Relaxed structures from a DFT study of H2Se adsorbed on bare Co(0001)

They can include metastable forms and reference structures, such as a clean host or a free molecule. Learned potentials proposed many of the starting structures, and made any amorphous part.

A slab (Co64H2Se, net moment 115.5 μB), relaxed in r2SCAN+rVV10 with the first 32 atoms held:
67
Lattice="9.8533 0 0 -4.9267 8.5332 0 0 0 23" pbc="T T F"
Co 0 1.422 5
Co 2.463 1.422 5
Co 4.927 1.422 5
Co 7.39 1.422 5
Co -1.232 3.555 5
Co 1.232 3.555 5
Co 3.695 3.555 5
Co 6.158 3.555 5
Co -2.463 5.689 5
Co 0 5.689 5
Co 2.463 5.689 5
Co 4.927 5.689 5
Co -3.695 7.822 5
Co -1.232 7.822 5
Co 1.232 7.822 5
Co 3.695 7.822 5
Co 1.232 0.711 7.001
Co 3.695 0.711 7.001
Co 6.158 0.711 7.001
Co 8.622 0.711 7.001
Co 0 2.844 7.001
Co 2.463 2.844 7.001
Co 4.927 2.844 7.001
Co 7.39 2.844 7.001
Co -1.232 4.978 7.001
Co 1.232 4.978 7.001
Co 3.695 4.978 7.001
Co 6.158 4.978 7.001
Co -2.463 7.111 7.001
Co 0 7.111 7.001
Co 2.463 7.111 7.001
Co 4.927 7.111 7.001
Co -0.042 1.44 9.032
Co 2.438 1.44 9.034
Co -1.269 3.574 9.05
Co 1.197 3.574 9.047
Co 4.888 1.439 9.069
Co 7.359 1.437 9.064
Co 3.665 3.575 9.051
Co 6.125 3.579 9.065
Co -2.505 5.712 9.079
Co -0.039 5.707 9.054
Co 2.433 5.707 9.053
Co 4.903 5.714 9.08
Co -3.728 7.831 9.117
Co -1.279 7.836 9.079
Co 1.197 7.839 9.052
Co 3.675 7.835 9.079
Co 3.658 0.724 10.995
Co 6.127 0.722 10.983
Co 8.594 0.726 10.989
Co 1.198 0.817 10.968
Co -0.032 2.877 10.956
Co 2.436 2.877 10.96
Co 4.896 2.852 10.978
Co 7.363 2.85 10.974
Co -1.249 4.977 10.996
Co 1.202 4.997 10.963
Co 3.653 4.983 10.995
Co -0.014 7.125 10.975
Co 2.422 7.126 10.975
Co 6.128 4.957 11.063
Co -2.446 7.108 11.123
Co 4.856 7.114 11.129
H -2.412 5.602 12.046
H 4.822 5.588 12.053
Se -3.686 8.172 12.876

A slab (Co64H2Se, net moment 115.7 μB), relaxed in r2SCAN+rVV10 with the first 32 atoms held:
67
Lattice="9.8533 0 0 -4.9267 8.5332 0 0 0 23" pbc="T T F"
Co 0 1.422 5
Co 2.463 1.422 5
Co 4.927 1.422 5
Co 7.39 1.422 5
Co -1.232 3.555 5
Co 1.232 3.555 5
Co 3.695 3.555 5
Co 6.158 3.555 5
Co -2.463 5.689 5
Co 0 5.689 5
Co 2.463 5.689 5
Co 4.927 5.689 5
Co -3.695 7.822 5
Co -1.232 7.822 5
Co 1.232 7.822 5
Co 3.695 7.822 5
Co 1.232 0.711 7.001
Co 3.695 0.711 7.001
Co 6.158 0.711 7.001
Co 8.622 0.711 7.001
Co 0 2.844 7.001
Co 2.463 2.844 7.001
Co 4.927 2.844 7.001
Co 7.39 2.844 7.001
Co -1.232 4.978 7.001
Co 1.232 4.978 7.001
Co 3.695 4.978 7.001
Co 6.158 4.978 7.001
Co -2.463 7.111 7.001
Co 0 7.111 7.001
Co 2.463 7.111 7.001
Co 4.927 7.111 7.001
Co -3.731 7.84 9.04
Co -1.268 7.844 9.048
Co 1.194 7.838 9.05
Co 3.658 7.845 9.05
Co -0.03 1.449 9.1
Co 4.889 1.44 9.06
Co 7.356 1.44 9.059
Co 2.425 1.451 9.098
Co -1.254 3.563 9.066
Co 1.198 3.558 9.113
Co 3.649 3.563 9.071
Co 6.123 3.566 9.058
Co -2.503 5.698 9.052
Co -0.037 5.7 9.053
Co 2.427 5.701 9.055
Co 4.892 5.699 9.051
Co 1.204 0.668 11.028
Co 3.681 0.701 10.993
Co 6.129 0.73 10.964
Co 8.577 0.702 10.998
Co 4.908 2.854 11.006
Co 7.344 2.856 11
Co -1.268 5 11.001
Co 1.198 5.012 10.98
Co 3.662 4.996 11.005
Co 6.124 4.998 10.978
Co -2.495 7.114 10.959
Co -0.031 7.119 10.964
Co 2.433 7.12 10.965
Co 4.896 7.112 10.962
Co -0.05 2.878 11.147
Co 2.442 2.87 11.153
H -1.327 3.612 12.047
H 3.741 3.61 12.049
Se 1.17 1.928 12.918

A slab (Co64H2Se, net moment 115.3 μB), relaxed in r2SCAN+rVV10 with the first 32 atoms held:
67
Lattice="9.8533 0 0 -4.9267 8.5332 0 0 0 23" pbc="T T F"
Co 0 1.422 5
Co 2.463 1.422 5
Co 4.927 1.422 5
Co 7.39 1.422 5
Co -1.232 3.555 5
Co 1.232 3.555 5
Co 3.695 3.555 5
Co 6.158 3.555 5
Co -2.463 5.689 5
Co 0 5.689 5
Co 2.463 5.689 5
Co 4.927 5.689 5
Co -3.695 7.822 5
Co -1.232 7.822 5
Co 1.232 7.822 5
Co 3.695 7.822 5
Co 1.232 0.711 7.001
Co 3.695 0.711 7.001
Co 6.158 0.711 7.001
Co 8.622 0.711 7.001
Co 0 2.844 7.001
Co 2.463 2.844 7.001
Co 4.927 2.844 7.001
Co 7.39 2.844 7.001
Co -1.232 4.978 7.001
Co 1.232 4.978 7.001
Co 3.695 4.978 7.001
Co 6.158 4.978 7.001
Co -2.463 7.111 7.001
Co 0 7.111 7.001
Co 2.463 7.111 7.001
Co 4.927 7.111 7.001
Co -0.038 1.435 9.034
Co 2.426 1.444 9.047
Co 1.201 3.582 9.034
Co 3.661 3.581 9.049
Co -3.734 7.839 9.05
Co 4.892 1.446 9.052
Co 7.359 1.458 9.078
Co -1.272 3.579 9.12
Co 6.136 3.58 9.077
Co -2.496 5.696 9.077
Co -0.046 5.698 9.078
Co 2.424 5.709 9.066
Co 4.896 5.706 9.067
Co -1.27 7.84 9.052
Co 1.193 7.844 9.054
Co 3.658 7.846 9.066
Co 1.216 0.717 10.958
Co 3.67 0.725 10.963
Co 6.122 0.72 10.976
Co 8.594 0.731 10.99
Co 0.049 2.816 10.975
Co 2.45 2.855 10.958
Co 4.879 2.86 10.99
Co 1.2 4.992 10.99
Co 3.656 4.998 10.976
Co -2.5 7.145 10.99
Co -0.026 7.138 10.976
Co 2.427 7.132 10.986
Co 4.889 7.135 10.976
Co 7.325 2.831 11.127
Co -1.252 5.041 11.127
Co 6.099 5.012 11.059
H 6.009 3.54 12.049
H -2.523 5.824 12.049
Se -0.983 3.413 12.875

A slab (Co64H2Se, net moment 115.9 μB), relaxed in r2SCAN+rVV10 with the first 32 atoms held:
67
Lattice="9.8533 0 0 -4.9267 8.5332 0 0 0 23" pbc="T T F"
Co 0 1.422 5
Co 2.463 1.422 5
Co 4.927 1.422 5
Co 7.39 1.422 5
Co -1.232 3.555 5
Co 1.232 3.555 5
Co 3.695 3.555 5
Co 6.158 3.555 5
Co -2.463 5.689 5
Co 0 5.689 5
Co 2.463 5.689 5
Co 4.927 5.689 5
Co -3.695 7.822 5
Co -1.232 7.822 5
Co 1.232 7.822 5
Co 3.695 7.822 5
Co 1.232 0.711 7.001
Co 3.695 0.711 7.001
Co 6.158 0.711 7.001
Co 8.622 0.711 7.001
Co 0 2.844 7.001
Co 2.463 2.844 7.001
Co 4.927 2.844 7.001
Co 7.39 2.844 7.001
Co -1.232 4.978 7.001
Co 1.232 4.978 7.001
Co 3.695 4.978 7.001
Co 6.158 4.978 7.001
Co -2.463 7.111 7.001
Co 0 7.111 7.001
Co 2.463 7.111 7.001
Co 4.927 7.111 7.001
Co 4.88 1.449 9.05
Co 6.123 3.582 9.049
Co -1.272 7.84 9.049
Co 3.66 7.843 9.049
Co 2.416 1.448 9.067
Co 7.349 1.446 9.051
Co -0.035 1.454 9.06
Co -1.26 3.573 9.068
Co 1.191 3.579 9.132
Co 3.65 3.583 9.067
Co -2.494 5.707 9.061
Co -0.029 5.704 9.068
Co 2.418 5.704 9.06
Co 4.884 5.712 9.068
Co -3.736 7.848 9.068
Co 1.191 7.846 9.051
Co 1.2 0.704 11.018
Co 3.662 0.725 10.97
Co 6.117 0.735 10.963
Co 8.551 0.713 10.98
Co 4.898 2.866 10.97
Co 7.343 2.865 10.972
Co -1.262 4.995 10.986
Co 3.686 5.008 11.018
Co 6.131 4.991 10.977
Co -2.489 7.128 10.977
Co -0.041 7.142 10.972
Co 4.898 7.128 10.984
Co 2.427 7.172 10.98
Co -0.078 2.832 11.111
Co 2.497 2.825 11.056
Co 1.204 5.051 11.111
H -0.137 1.324 12.006
H 2.48 5.857 12.006
Se 1.262 3.538 12.899

A slab (Co64H2Se, net moment 115.4 μB), relaxed in r2SCAN+rVV10 with the first 32 atoms held:
67
Lattice="9.8533 0 0 -4.9267 8.5332 0 0 0 23" pbc="T T F"
Co 0 1.422 5
Co 2.463 1.422 5
Co 4.927 1.422 5
Co 7.39 1.422 5
Co -1.232 3.555 5
Co 1.232 3.555 5
Co 3.695 3.555 5
Co 6.158 3.555 5
Co -2.463 5.689 5
Co 0 5.689 5
Co 2.463 5.689 5
Co 4.927 5.689 5
Co -3.695 7.822 5
Co -1.232 7.822 5
Co 1.232 7.822 5
Co 3.695 7.822 5
Co 1.232 0.711 7.001
Co 3.695 0.711 7.001
Co 6.158 0.711 7.001
Co 8.622 0.711 7.001
Co 0 2.844 7.001
Co 2.463 2.844 7.001
Co 4.927 2.844 7.001
Co 7.39 2.844 7.001
Co -1.232 4.978 7.001
Co 1.232 4.978 7.001
Co 3.695 4.978 7.001
Co 6.158 4.978 7.001
Co -2.463 7.111 7.001
Co 0 7.111 7.001
Co 2.463 7.111 7.001
Co 4.927 7.111 7.001
Co -0.025 1.443 9.042
Co 3.666 7.836 9.043
Co 2.441 1.444 9.058
Co 4.908 1.437 9.062
Co 7.357 1.443 9.122
Co -1.263 3.565 9.074
Co 1.198 3.573 9.062
Co 3.672 3.571 9.053
Co 6.138 3.567 9.062
Co -2.49 5.704 9.058
Co -0.027 5.707 9.066
Co 2.434 5.713 9.062
Co 4.898 5.7 9.057
Co -3.72 7.838 9.051
Co -1.256 7.84 9.058
Co 1.21 7.848 9.075
Co 1.222 0.721 10.963
Co 3.659 0.727 10.999
Co 8.662 0.69 11
Co -0.004 2.85 10.989
Co 2.444 2.856 10.974
Co 4.891 2.867 10.971
Co -1.247 5.005 11.002
Co 1.197 5 10.975
Co 3.676 4.991 10.974
Co 6.128 5.004 11
Co -2.493 7.13 10.981
Co -0.029 7.114 11.003
Co 2.458 7.115 10.99
Co 4.915 7.117 10.964
Co 6.101 0.713 11.112
Co 7.362 2.897 11.112
H -2.498 4.36 12.008
H -0.096 8.521 12.009
Se 7.545 1.336 12.87

A slab (Co64H2Se, net moment 115.3 μB), relaxed in r2SCAN+rVV10 with the first 32 atoms held:
67
Lattice="9.8533 0 0 -4.9267 8.5332 0 0 0 23" pbc="T T F"
Co 0 1.422 5
Co 2.463 1.422 5
Co 4.927 1.422 5
Co 7.39 1.422 5
Co -1.232 3.555 5
Co 1.232 3.555 5
Co 3.695 3.555 5
Co 6.158 3.555 5
Co -2.463 5.689 5
Co 0 5.689 5
Co 2.463 5.689 5
Co 4.927 5.689 5
Co -3.695 7.822 5
Co -1.232 7.822 5
Co 1.232 7.822 5
Co 3.695 7.822 5
Co 1.232 0.711 7.001
Co 3.695 0.711 7.001
Co 6.158 0.711 7.001
Co 8.622 0.711 7.001
Co 0 2.844 7.001
Co 2.463 2.844 7.001
Co 4.927 2.844 7.001
Co 7.39 2.844 7.001
Co -1.232 4.978 7.001
Co 1.232 4.978 7.001
Co 3.695 4.978 7.001
Co 6.158 4.978 7.001
Co -2.463 7.111 7.001
Co 0 7.111 7.001
Co 2.463 7.111 7.001
Co 4.927 7.111 7.001
Co 6.117 3.584 9.047
Co -0.044 5.713 9.05
Co 2.425 5.712 9.049
Co 4.887 1.446 9.059
Co 7.345 1.445 9.059
Co -0.047 1.458 9.074
Co 2.427 1.459 9.075
Co -1.263 3.574 9.072
Co 1.191 3.564 9.115
Co 3.644 3.575 9.074
Co -2.505 5.713 9.062
Co 4.886 5.713 9.062
Co -3.736 7.848 9.052
Co -1.275 7.847 9.055
Co 1.189 7.847 9.059
Co 3.655 7.847 9.054
Co 1.196 0.706 10.958
Co 3.668 0.721 10.981
Co 6.123 0.732 10.986
Co 8.578 0.721 10.981
Co 4.898 2.867 10.976
Co 7.348 2.866 10.975
Co -1.272 5.008 10.98
Co 1.198 5.047 10.965
Co 3.665 5.008 10.983
Co 6.122 4.994 10.988
Co -2.498 7.133 10.988
Co -0.036 7.136 10.981
Co 2.43 7.135 10.982
Co 4.891 7.133 10.988
Co -0.073 2.863 11.093
Co 2.465 2.863 11.098
Se 1.197 2.874 13.124
H 1.216 3.969 14.135
H 1.216 1.8 14.157

A slab (Co64H2Se, net moment 103.5 μB), relaxed in rev-vdW-DF2 with the first 32 atoms held:
67
Lattice="9.8918 0 0 -4.9459 8.5665 0 0 0 23.0897" pbc="T T F"
Co 0 1.428 5.019
Co 2.473 1.428 5.019
Co 4.946 1.428 5.019
Co 7.419 1.428 5.019
Co -1.237 3.569 5.019
Co 1.237 3.569 5.019
Co 3.709 3.569 5.019
Co 6.182 3.569 5.019
Co -2.473 5.711 5.019
Co 0 5.711 5.019
Co 2.473 5.711 5.019
Co 4.946 5.711 5.019
Co -3.709 7.853 5.019
Co -1.237 7.853 5.019
Co 1.237 7.853 5.019
Co 3.709 7.853 5.019
Co 1.237 0.714 7.028
Co 3.709 0.714 7.028
Co 6.182 0.714 7.028
Co 8.656 0.714 7.028
Co 0 2.855 7.028
Co 2.473 2.855 7.028
Co 4.946 2.855 7.028
Co 7.419 2.855 7.028
Co -1.237 4.997 7.028
Co 1.237 4.997 7.028
Co 3.709 4.997 7.028
Co 6.182 4.997 7.028
Co -2.473 7.139 7.028
Co 0 7.139 7.028
Co 2.473 7.139 7.028
Co 4.946 7.139 7.028
Co 0.008 1.422 9.064
Co 2.481 1.436 9.078
Co 4.958 1.42 9.062
Co 7.428 1.422 9.068
Co -1.225 3.566 9.069
Co 1.257 3.556 9.08
Co 3.706 3.556 9.075
Co 6.192 3.565 9.068
Co -2.464 5.705 9.071
Co 0.008 5.704 9.069
Co 2.482 5.707 9.063
Co 4.955 5.705 9.069
Co -3.699 7.847 9.068
Co -1.228 7.846 9.067
Co 1.246 7.847 9.069
Co 3.718 7.847 9.068
Co 1.236 0.699 11.003
Co 3.724 0.695 10.998
Co 6.191 0.708 11.015
Co 8.661 0.71 11.014
Co -0.008 2.853 11.004
Co 4.969 2.851 10.999
Co 7.427 2.851 11.016
Co -1.231 4.994 11.019
Co 1.233 5.008 11
Co 3.723 5.006 10.999
Co 6.191 4.995 11.016
Co -2.467 7.134 11.017
Co 0.007 7.135 11.017
Co 2.48 7.137 11.014
Co 4.953 7.137 11.016
Co 2.487 2.857 11.105
Se 2.489 2.854 13.495
H 3.823 2.272 13.859
H 2.98 4.221 13.869

A slab (Co64H2Se, net moment 105.7 μB), relaxed in vdW-DF2 with the first 32 atoms held:
67
Lattice="10.2031 0 0 -5.1016 8.8362 0 0 0 23.8165" pbc="T T F"
Co 0 1.472 5.178
Co 2.55 1.472 5.178
Co 5.102 1.472 5.178
Co 7.652 1.472 5.178
Co -1.276 3.681 5.178
Co 1.276 3.681 5.178
Co 3.826 3.681 5.178
Co 6.377 3.681 5.178
Co -2.55 5.891 5.178
Co 0 5.891 5.178
Co 2.55 5.891 5.178
Co 5.102 5.891 5.178
Co -3.826 8.1 5.178
Co -1.276 8.1 5.178
Co 1.276 8.1 5.178
Co 3.826 8.1 5.178
Co 1.276 0.736 7.25
Co 3.826 0.736 7.25
Co 6.377 0.736 7.25
Co 8.928 0.736 7.25
Co 0 2.945 7.25
Co 2.55 2.945 7.25
Co 5.102 2.945 7.25
Co 7.652 2.945 7.25
Co -1.276 5.155 7.25
Co 1.276 5.155 7.25
Co 3.826 5.155 7.25
Co 6.377 5.155 7.25
Co -2.55 7.363 7.25
Co 0 7.363 7.25
Co 2.55 7.363 7.25
Co 5.102 7.363 7.25
Co 0.01 1.464 9.351
Co 2.563 1.485 9.377
Co 5.117 1.463 9.351
Co 7.665 1.465 9.357
Co -1.262 3.677 9.354
Co 1.304 3.664 9.38
Co 3.821 3.663 9.376
Co 6.39 3.676 9.354
Co -2.538 5.883 9.362
Co 0.01 5.881 9.354
Co 2.563 5.886 9.351
Co 5.115 5.882 9.354
Co -3.811 8.092 9.353
Co -1.265 8.091 9.353
Co 1.288 8.092 9.358
Co 3.839 8.092 9.357
Co 1.276 0.715 11.342
Co 3.846 0.713 11.341
Co -0.011 2.94 11.344
Co 5.132 2.938 11.341
Co 1.274 5.168 11.342
Co 3.845 5.165 11.34
Co 6.389 0.729 11.36
Co 8.937 0.73 11.358
Co 7.662 2.94 11.361
Co -1.266 5.149 11.364
Co 6.388 5.15 11.36
Co -2.541 7.358 11.361
Co 0.01 7.358 11.362
Co 2.561 7.36 11.359
Co 5.112 7.359 11.359
Co 2.565 2.944 11.494
Se 2.471 2.901 14.091
H 3.817 2.381 14.485
H 2.874 4.287 14.483

A slab (Co64H2Se, net moment 108.2 μB), relaxed in RPBE with the first 32 atoms held:
67
Lattice="10.0524 0 0 -5.0262 8.7056 0 0 0 23.4646" pbc="T T F"
Co 0 1.451 5.101
Co 2.513 1.451 5.101
Co 5.027 1.451 5.101
Co 7.539 1.451 5.101
Co -1.257 3.627 5.101
Co 1.257 3.627 5.101
Co 3.77 3.627 5.101
Co 6.282 3.627 5.101
Co -2.513 5.804 5.101
Co 0 5.804 5.101
Co 2.513 5.804 5.101
Co 5.026 5.804 5.101
Co -3.77 7.98 5.101
Co -1.257 7.98 5.101
Co 1.257 7.98 5.101
Co 3.77 7.98 5.101
Co 1.257 0.725 7.142
Co 3.77 0.725 7.142
Co 6.282 0.725 7.142
Co 8.796 0.725 7.142
Co 0 2.901 7.142
Co 2.513 2.901 7.142
Co 5.027 2.901 7.142
Co 7.539 2.901 7.142
Co -1.257 5.079 7.142
Co 1.257 5.079 7.142
Co 3.77 5.079 7.142
Co 6.282 5.079 7.142
Co -2.513 7.255 7.142
Co 0 7.255 7.142
Co 2.513 7.255 7.142
Co 5.027 7.255 7.142
Co -0.002 1.45 9.219
Co 5.029 1.449 9.219
Co 2.513 1.468 9.242
Co 7.54 1.45 9.222
Co -1.254 3.629 9.221
Co 1.271 3.617 9.243
Co 3.755 3.618 9.24
Co 6.282 3.628 9.221
Co -2.513 5.803 9.226
Co 0 5.801 9.221
Co 2.513 5.805 9.219
Co 5.027 5.802 9.22
Co -3.767 7.98 9.219
Co -1.258 7.979 9.22
Co 1.257 7.98 9.222
Co 3.77 7.98 9.222
Co 1.248 0.713 11.18
Co 3.779 0.71 11.178
Co 6.285 0.724 11.192
Co 8.795 0.725 11.19
Co -0.017 2.902 11.181
Co 5.043 2.901 11.179
Co 7.54 2.901 11.193
Co -1.257 5.079 11.195
Co 1.247 5.093 11.179
Co 3.777 5.092 11.178
Co 6.284 5.079 11.192
Co -2.513 7.255 11.193
Co 0.001 7.255 11.194
Co 2.513 7.257 11.191
Co 5.026 7.256 11.191
Co 2.519 2.907 11.323
Se 2.446 2.861 13.789
H 3.823 2.466 14.219
H 2.719 4.267 14.22

A slab (Co64H2Se, net moment 103.5 μB), relaxed in rev-vdW-DF2 with the first 32 atoms held:
67
Lattice="9.8918 0 0 -4.9459 8.5665 0 0 0 23.0897" pbc="T T F"
Co 0 1.428 5.019
Co 2.473 1.428 5.019
Co 4.946 1.428 5.019
Co 7.419 1.428 5.019
Co -1.237 3.569 5.019
Co 1.237 3.569 5.019
Co 3.709 3.569 5.019
Co 6.182 3.569 5.019
Co -2.473 5.711 5.019
Co 0 5.711 5.019
Co 2.473 5.711 5.019
Co 4.946 5.711 5.019
Co -3.709 7.853 5.019
Co -1.237 7.853 5.019
Co 1.237 7.853 5.019
Co 3.709 7.853 5.019
Co 1.237 0.714 7.028
Co 3.709 0.714 7.028
Co 6.182 0.714 7.028
Co 8.656 0.714 7.028
Co 0 2.855 7.028
Co 2.473 2.855 7.028
Co 4.946 2.855 7.028
Co 7.419 2.855 7.028
Co -1.237 4.997 7.028
Co 1.237 4.997 7.028
Co 3.709 4.997 7.028
Co 6.182 4.997 7.028
Co -2.473 7.139 7.028
Co 0 7.139 7.028
Co 2.473 7.139 7.028
Co 4.946 7.139 7.028
Co 2.474 5.707 9.049
Co 0.007 1.42 9.059
Co 2.471 1.426 9.075
Co 4.944 1.424 9.056
Co 7.421 1.419 9.082
Co -1.234 3.564 9.063
Co 1.239 3.568 9.062
Co 3.709 3.567 9.062
Co 6.182 3.568 9.065
Co -2.47 5.71 9.069
Co 0.002 5.709 9.061
Co 4.946 5.709 9.064
Co -3.709 7.854 9.076
Co -1.234 7.851 9.07
Co 1.243 7.855 9.08
Co 3.705 7.852 9.084
Co 3.72 0.721 11.029
Co 6.147 0.731 11.044
Co 8.68 0.736 11.043
Co 0.001 2.852 10.995
Co 2.474 2.867 11.029
Co 4.95 2.863 11
Co 7.423 2.867 11.017
Co -1.23 4.995 11
Co 1.238 4.99 10.994
Co 3.712 4.992 10.991
Co 6.184 4.988 11.007
Co -2.467 7.119 11.034
Co -0.016 7.134 11.007
Co 2.474 7.093 11.042
Co 4.949 7.124 11.04
Co 1.249 0.71 11.079
H 2.482 1.462 12.033
H -3.708 7.815 12.034
Se 2.466 8.548 12.847

A slab (Co64H2Se, net moment 105.7 μB), relaxed in vdW-DF2 with the first 32 atoms held:
67
Lattice="10.2031 0 0 -5.1016 8.8362 0 0 0 23.8165" pbc="T T F"
Co 0 1.472 5.178
Co 2.55 1.472 5.178
Co 5.102 1.472 5.178
Co 7.652 1.472 5.178
Co -1.276 3.681 5.178
Co 1.276 3.681 5.178
Co 3.826 3.681 5.178
Co 6.377 3.681 5.178
Co -2.55 5.891 5.178
Co 0 5.891 5.178
Co 2.55 5.891 5.178
Co 5.102 5.891 5.178
Co -3.826 8.1 5.178
Co -1.276 8.1 5.178
Co 1.276 8.1 5.178
Co 3.826 8.1 5.178
Co 1.276 0.736 7.25
Co 3.826 0.736 7.25
Co 6.377 0.736 7.25
Co 8.928 0.736 7.25
Co 0 2.945 7.25
Co 2.55 2.945 7.25
Co 5.102 2.945 7.25
Co 7.652 2.945 7.25
Co -1.276 5.155 7.25
Co 1.276 5.155 7.25
Co 3.826 5.155 7.25
Co 6.377 5.155 7.25
Co -2.55 7.363 7.25
Co 0 7.363 7.25
Co 2.55 7.363 7.25
Co 5.102 7.363 7.25
Co 5.104 1.464 9.347
Co -1.269 3.674 9.344
Co 3.826 3.676 9.35
Co 6.377 3.678 9.344
Co 0.005 5.887 9.343
Co 2.554 5.891 9.339
Co 5.104 5.889 9.348
Co 0.008 1.459 9.356
Co 2.549 1.468 9.361
Co 7.656 1.457 9.379
Co 1.281 3.678 9.351
Co -2.545 5.89 9.355
Co -3.822 8.102 9.36
Co -1.272 8.098 9.359
Co 1.289 8.102 9.379
Co 3.822 8.098 9.387
Co -0.002 2.942 11.334
Co 5.113 2.955 11.337
Co 7.66 2.966 11.345
Co 1.279 5.145 11.335
Co 3.831 5.145 11.331
Co 6.378 5.136 11.343
Co -1.264 5.151 11.339
Co -0.026 7.353 11.339
Co 1.289 0.731 11.439
Co 3.847 0.746 11.375
Co 6.333 0.753 11.417
Co 8.954 0.765 11.413
Co 2.55 2.958 11.379
Co -2.539 7.332 11.382
Co 2.557 7.306 11.416
Co 5.114 7.339 11.38
H 2.579 1.513 12.37
H -3.823 8.038 12.368
Se 2.543 8.819 13.274

A slab (Co64H2Se, net moment 108.3 μB), relaxed in RPBE with the first 32 atoms held:
67
Lattice="10.0524 0 0 -5.0262 8.7056 0 0 0 23.4646" pbc="T T F"
Co 0 1.451 5.101
Co 2.513 1.451 5.101
Co 5.027 1.451 5.101
Co 7.539 1.451 5.101
Co -1.257 3.627 5.101
Co 1.257 3.627 5.101
Co 3.77 3.627 5.101
Co 6.282 3.627 5.101
Co -2.513 5.804 5.101
Co 0 5.804 5.101
Co 2.513 5.804 5.101
Co 5.026 5.804 5.101
Co -3.77 7.98 5.101
Co -1.257 7.98 5.101
Co 1.257 7.98 5.101
Co 3.77 7.98 5.101
Co 1.257 0.725 7.142
Co 3.77 0.725 7.142
Co 6.282 0.725 7.142
Co 8.796 0.725 7.142
Co 0 2.901 7.142
Co 2.513 2.901 7.142
Co 5.027 2.901 7.142
Co 7.539 2.901 7.142
Co -1.257 5.079 7.142
Co 1.257 5.079 7.142
Co 3.77 5.079 7.142
Co 6.282 5.079 7.142
Co -2.513 7.255 7.142
Co 0 7.255 7.142
Co 2.513 7.255 7.142
Co 5.027 7.255 7.142
Co 0 1.445 9.222
Co 5.02 1.448 9.215
Co 7.537 1.443 9.24
Co 2.505 1.451 9.225
Co -1.259 3.625 9.213
Co 1.253 3.629 9.215
Co 3.763 3.628 9.213
Co 6.275 3.629 9.215
Co -2.516 5.807 9.223
Co -0.004 5.806 9.212
Co 2.508 5.806 9.206
Co 5.021 5.806 9.216
Co -3.773 7.986 9.228
Co -1.26 7.982 9.227
Co 1.26 7.986 9.238
Co 3.759 7.983 9.245
Co 3.777 0.738 11.21
Co 6.244 0.743 11.237
Co 8.815 0.747 11.239
Co -0.003 2.899 11.173
Co 2.507 2.913 11.205
Co 5.027 2.911 11.174
Co 7.539 2.918 11.188
Co -1.253 5.079 11.174
Co 1.255 5.073 11.169
Co 3.768 5.074 11.166
Co 6.28 5.07 11.18
Co -2.511 7.235 11.215
Co 2.513 7.211 11.233
Co 5.031 7.243 11.22
Co -0.022 7.252 11.183
Co 1.268 0.722 11.264
H 2.527 1.496 12.21
H -3.769 7.936 12.209
Se 2.498 8.685 13.06
